Relaxed structures: Pnma CaZrO3(001) on Cmcm Sr2Ta2O7(010)

1 cell of CaZrO3(001) on 2 of Sr2Ta2O7(010), with [100] along [001]; the film is strained by −1.1% and −1.3% in the plane and +1.0% along its normal. The learned potential PET-MAD placed the film on the substrate, for up to three pairs of terminations. DFT then relaxed up to 6 Å on each side of the interface, with the rest of the substrate held and the rest of the film rigid, and the same atoms of each slab alone.

The interface (14 Ca, 98 O, 16 Sr, 16 Ta and 14 Zr atoms), relaxed in r2SCAN+rVV10:
158
Lattice="0 5.6893 0 -7.9098 0 0 0 0 60.48" pbc="T T F"
O -5.931 2.858 7.613
O -1.976 2.858 7.613
O -5.932 5.657 7.625
O -1.977 5.657 7.625
Sr -3.955 4.257 8.119
Sr 0 4.257 8.119
Ta -5.931 1.418 8.732
Ta -1.976 1.418 8.732
O -3.955 1.422 9.095
O 0 1.422 9.095
O -5.933 0.03 10.462
O -1.978 0.03 10.462
O -5.935 2.824 10.454
O -1.98 2.824 10.454
Sr -7.904 1.424 11.699
Sr -3.95 1.424 11.699
Ta -5.928 4.268 11.686
Ta -1.973 4.268 11.686
O -3.955 4.267 11.895
O 0 4.267 11.895
O -5.932 0 13.176
O -1.977 0 13.176
O -5.932 2.845 13.176
O -1.977 2.845 13.176
O -3.955 1.422 14.458
O 0 1.422 14.458
Sr -3.955 4.267 14.631
Sr 0 4.267 14.631
Ta -5.932 1.422 14.673
Ta -1.977 1.422 14.673
O -5.932 2.893 15.881
O -1.977 2.893 15.881
O -5.932 5.641 15.881
O -1.977 5.641 15.881
O -3.955 4.267 17.241
O 0 4.267 17.241
Ta -5.932 4.267 17.527
Ta -1.977 4.267 17.527
O -5.932 2.907 18.799
O -1.977 2.907 18.799
O -5.932 5.627 18.799
O -1.977 5.627 18.799
Sr -3.955 1.422 18.965
Sr 0 1.422 18.965
Sr -5.932 4.267 20.981
Sr -1.977 4.267 20.981
O -3.955 0.062 21.147
O 0 0.062 21.147
O -3.955 2.783 21.147
O 0 2.783 21.147
Ta -3.955 1.422 22.418
Ta 0 1.422 22.418
O -5.932 1.422 22.704
O -1.977 1.422 22.704
O -3.955 0.048 24.064
O 0 0.048 24.064
O -3.955 2.796 24.064
O 0 2.796 24.064
Sr -5.932 1.422 25.314
Sr -1.977 1.422 25.314
Ta -3.955 4.267 25.272
Ta 0 4.267 25.272
O -5.932 4.267 25.488
O -1.977 4.267 25.488
O -3.955 0 26.769
O 0 0 26.769
O -3.955 2.845 26.769
O 0 2.845 26.769
O -5.933 1.4 28.066
O -1.977 1.397 28.067
Sr -5.936 4.268 28.227
Sr -1.974 4.268 28.226
Ta -3.955 1.416 28.264
Ta 0 1.417 28.273
O -3.954 2.994 29.341
O -0.002 2.977 29.37
O -7.907 0.084 29.62
O -3.958 0.073 29.597
O -5.939 4.242 30.836
O -1.972 4.248 30.836
Ta -3.955 4.091 31.155
Ta -0.001 4.093 31.193
Sr -5.946 1.106 31.911
Sr -1.966 1.102 31.913
O -3.953 2.521 32.037
O -0.003 2.547 32.125
O -3.957 5.361 32.508
O 0 5.323 32.578
O -1.925 1.248 34.314
O -5.989 1.251 34.312
O -3.958 3.376 34.75
Ca -3.958 0.06 34.833
Ca 0 0.096 35.022
Zr -5.872 2.958 35.314
Zr -2.044 2.957 35.314
O -0.004 3.42 35.395
O -5.612 4.881 36.299
O -2.308 4.879 36.301
O -5.587 2.167 37.079
O -2.329 2.166 37.079
O -0.004 0.617 37.346
Zr -5.952 0.29 37.99
Zr -1.965 0.289 37.988
Ca -3.957 3.483 38.011
Ca -0.003 2.875 38.098
O -3.959 0.089 38.596
O -6.406 4.317 39.144
O -1.511 4.317 39.145
O -6.395 1.449 39.713
O -1.53 1.445 39.716
O -3.957 2.909 40.214
Ca -0.008 0.033 40.764
Zr -5.935 3.155 40.832
Zr -1.98 3.155 40.832
Ca -3.951 0.589 40.899
O -0.004 3.399 41.449
O -5.481 4.864 41.948
O -2.434 4.864 41.949
O -5.481 2.02 42.529
O -2.431 2.021 42.53
O -0.005 0.552 43.028
Zr -5.936 0.311 43.645
Zr -1.981 0.311 43.646
Ca -3.951 3.434 43.58
Ca -0.007 2.878 43.713
O -3.957 0.068 44.264
O -6.391 4.292 44.763
O -1.531 4.29 44.763
O -6.395 1.449 45.341
O -1.53 1.445 45.344
O -3.957 2.909 45.841
Ca -0.008 0.033 46.392
Ca -3.951 0.589 46.527
Zr -5.935 3.155 46.459
Zr -1.98 3.155 46.46
O -0.004 3.399 47.077
O -5.481 4.864 47.576
O -2.434 4.864 47.577
O -5.455 1.998 48.131
O -2.463 1.996 48.131
O -0.003 0.544 48.67
Ca -3.958 3.459 49.158
Zr -5.933 0.351 49.301
Zr -1.98 0.351 49.303
Ca -0.003 2.86 49.303
O -3.957 0.028 49.928
O -6.287 4.179 50.265
O -1.63 4.178 50.265
O -6.302 1.511 50.936
O -1.611 1.51 50.935
O -3.956 2.879 52.123
Zr -6.008 3.416 52.069
Zr -1.906 3.416 52.07
Ca -3.958 0.527 52.164
Ca -0.001 0.583 52.38
O -0.002 2.908 52.749
O -5.874 5.166 52.903
O -2.036 5.167 52.901

The strained slab of Pnma CaZrO3(001) alone (14 Ca, 42 O and 14 Zr atoms), relaxed in r2SCAN+rVV10:
70
Lattice="0 5.6893 0 -7.9098 0 0 0 0 32" pbc="T T F"
O -5.994 1.154 6.742
O -1.927 1.153 6.745
O -3.96 3.412 6.898
Ca -3.961 0.046 7.267
Ca -0.003 0.099 7.486
O -0.006 3.433 7.516
Zr -5.865 2.904 7.573
Zr -2.055 2.904 7.573
O -5.577 4.799 8.712
O -2.348 4.797 8.714
O -5.576 2.132 9.375
O -2.343 2.132 9.377
O -0.006 0.606 9.717
Zr -5.938 0.283 10.348
Zr -1.983 0.283 10.346
Ca -3.96 3.465 10.335
Ca -0.005 2.856 10.496
O -3.961 0.091 10.971
O -6.419 4.319 11.51
O -1.501 4.319 11.51
O -6.397 1.455 12.069
O -1.532 1.451 12.072
O -3.958 2.914 12.569
Ca -0.009 0.039 13.12
Zr -5.937 3.161 13.187
Zr -1.982 3.161 13.188
Ca -3.953 0.595 13.255
O -0.006 3.405 13.805
O -5.483 4.87 14.304
O -2.436 4.87 14.305
O -5.482 2.026 14.885
O -2.433 2.026 14.886
O -0.007 0.558 15.384
Ca -3.953 3.44 15.936
Zr -5.938 0.317 16.001
Zr -1.982 0.317 16.002
Ca -0.009 2.884 16.069
O -3.959 0.074 16.62
O -6.393 4.298 17.119
O -1.532 4.295 17.118
O -6.397 1.455 17.697
O -1.532 1.451 17.7
O -3.958 2.914 18.197
Ca -0.009 0.039 18.748
Zr -5.937 3.161 18.815
Zr -1.982 3.161 18.816
Ca -3.953 0.595 18.883
O -0.006 3.405 19.433
O -5.483 4.87 19.932
O -2.436 4.87 19.933
O -5.457 2.004 20.487
O -2.465 2.002 20.487
O -0.004 0.549 21.026
Ca -3.96 3.465 21.513
Zr -5.935 0.357 21.657
Zr -1.982 0.357 21.659
Ca -0.005 2.866 21.659
O -3.959 0.033 22.284
O -6.289 4.184 22.621
O -1.632 4.184 22.62
O -6.304 1.517 23.292
O -1.612 1.516 23.291
Zr -6.009 3.422 24.425
Zr -1.908 3.421 24.426
Ca -3.96 0.532 24.52
O -3.958 2.885 24.479
Ca -0.003 0.589 24.736
O -0.004 2.914 25.105
O -5.875 5.172 25.259
O -2.038 5.173 25.257
